Crystal record: Sr3AsBi (Pmmn)

The starting structure is a guess, made by putting other elements into another crystal's structure, and relaxing or resizing it with learned potentials.

The geometry is from HSE06 (our DFT code, 420 eV cutoff) under symmetry constraints. Single-point runs followed with r2SCAN+SOC (our DFT code). Values from r2SCAN (our DFT code) and the machine-learned potential PET-MAD-S 1.6 follow a separate relaxation.

Computing times, on virtual CPUs of a shared AMD EPYC server
Method | k-points | One run
HSE06 (our DFT code) | 5×3×3 | 69 s on 2 CPUs
HSE06 (VASP) | 3×2×2 | not given
r2SCAN (our DFT code) | 5×3×3 | 58 s on 1 CPU
r2SCAN-L (VASP) | 5×3×3 | not given
r2SCAN+SOC (our DFT code) | 5×3×3 | 97 s on 2 CPUs
sX-LDA (VASP) | 3×2×2 | not given
PET-MAD-S 1.6 | n/a | under 1 s on 1 CPU
One run is the wall time to compute the 10-atom cell from scratch, at fixed geometry with those k-points, plus any analysis of its bands, orbitals and charges, which differs between methods. Semilocal runs correct the energies, forces and stresses of HSE06 (VASP) for a coarse k-mesh, and a single run's time leaves them out.

The crystal is orthorhombic (Pmmn). Its primitive cell in POSCAR format:
Sr3AsBi
1.0
4.8297 0 0
0 7.7084 0
0 0 9.7989
As Sr Bi
2 6 2
Direct
0 0 0.3929
0.5 0.5 0.6071
0 0 0.0705
0.5 0.5 0.9295
0 0.7618 0.659
0.5 0.7382 0.341
0 0.2382 0.659
0.5 0.2618 0.341
0 0.5 0.1534
0.5 0 0.8466

At 0 K, PBEsol in our DFT code finds no imaginary vibration at the zone centre.

Band gap (eV): HSE06 gives 1.14, r2SCAN gives 1.12, r2SCAN+SOC gives 0.82
Formation energy (eV/atom): HSE06 gives −1.159, r2SCAN gives −1.240, PET-MAD-S 1.6 gives −1.240
Volume per atom (Å³): HSE06 gives 36.48, r2SCAN gives 36.47, PET-MAD-S 1.6 gives 36.54
Bulk modulus (GPa): PET-MAD-S 1.6 gives 32
Harmonic-mean electron mass (m_e): r2SCAN gives 0.229, r2SCAN+SOC gives 0.229
Harmonic-mean hole mass (m_e): r2SCAN gives 0.81, r2SCAN+SOC gives 0.63

In HSE06 the gap is indirect; the valence edge is mainly Bi p and As p; the conduction edge is mainly Sr s, Bi s and As s. WC in the program GPAW disagrees on the harmonic-mean electron mass, giving 0.102 m_e. PBEsol in our DFT code disagrees on the harmonic-mean electron mass, giving 0.113 m_e.